Relaxed structures: Cr6GaAs

In Cr6GaAs, one Ga atom in 4 was replaced by Si or Hg. All runs used one cell of 32 atoms, in which the atoms and the lattice relaxed.

Cr6GaAs (Pm-3), relaxed in r2SCAN (VASP):
{"group": "Pm-3", "cell": {"a": 4.539}, "sites": [["As", "1b", 0.5, 0.5, 0.5], ["Cr", "6g", 0, 0.2506, 0.5], ["Ga", "1a", 0, 0, 0]]}

Cr6GaAs (Pm-3), relaxed in PBEsol (VASP):
{"group": "Pm-3", "cell": {"a": 4.526}, "sites": [["As", "1b", 0.5, 0.5, 0.5], ["Cr", "6g", 0, 0.2513, 0.5], ["Ga", "1a", 0, 0, 0]]}

Cr6GaAs (Pm-3), relaxed in TM (VASP):
{"group": "Pm-3", "cell": {"a": 4.528}, "sites": [["As", "1b", 0.5, 0.5, 0.5], ["Cr", "6g", 0, 0.2515, 0.5], ["Ga", "1a", 0, 0, 0]]}

Si substituting for Ga in Cr6GaAs (Pm-3), 1 in 4, relaxed in r2SCAN (VASP):
{"group": "Im-3", "cell": {"a": 9.06}, "sites": [["As", "8c", 0.25, 0.25, 0.25], ["Cr", "24g", 0, 0.1238, 0.2473], ["Cr", "24g", 0, 0.375, 0.2499], ["Ga", "6b", 0, 0, 0.5], ["Si", "2a", 0, 0, 0]]}

Si substituting for Ga in Cr6GaAs (Pm-3), 1 in 4, relaxed in PBEsol (VASP):
{"group": "Im-3", "cell": {"a": 9.035}, "sites": [["As", "8c", 0.25, 0.25, 0.25], ["Cr", "24g", 0, 0.1243, 0.2473], ["Cr", "24g", 0, 0.3746, 0.2499], ["Ga", "6b", 0, 0, 0.5], ["Si", "2a", 0, 0, 0]]}

Si substituting for Ga in Cr6GaAs (Pm-3), 1 in 4, relaxed in TM (VASP):
{"group": "Im-3", "cell": {"a": 9.04}, "sites": [["As", "8c", 0.25, 0.25, 0.25], ["Cr", "24g", 0, 0.1242, 0.2473], ["Cr", "24g", 0, 0.3746, 0.2499], ["Ga", "6b", 0, 0, 0.5], ["Si", "2a", 0, 0, 0]]}

Hg substituting for Ga in Cr6GaAs (Pm-3), 1 in 4, relaxed in r2SCAN (VASP):
{"group": "Im-3", "cell": {"a": 9.134}, "sites": [["As", "8c", 0.25, 0.25, 0.25], ["Cr", "24g", 0, 0.131, 0.2572], ["Cr", "24g", 0, 0.3735, 0.2508], ["Ga", "6b", 0, 0, 0.5], ["Hg", "2a", 0, 0, 0]]}

Hg substituting for Ga in Cr6GaAs (Pm-3), 1 in 4, relaxed in PBEsol (VASP):
{"group": "Im-3", "cell": {"a": 9.106}, "sites": [["As", "8c", 0.25, 0.25, 0.25], ["Cr", "24g", 0, 0.1302, 0.2569], ["Cr", "24g", 0, 0.3737, 0.2507], ["Ga", "6b", 0, 0, 0.5], ["Hg", "2a", 0, 0, 0]]}

Hg substituting for Ga in Cr6GaAs (Pm-3), 1 in 4, relaxed in TM (VASP):
{"group": "Im-3", "cell": {"a": 9.107}, "sites": [["As", "8c", 0.25, 0.25, 0.25], ["Cr", "24g", 0, 0.1305, 0.2567], ["Cr", "24g", 0, 0.3735, 0.2507], ["Ga", "6b", 0, 0, 0.5], ["Hg", "2a", 0, 0, 0]]}
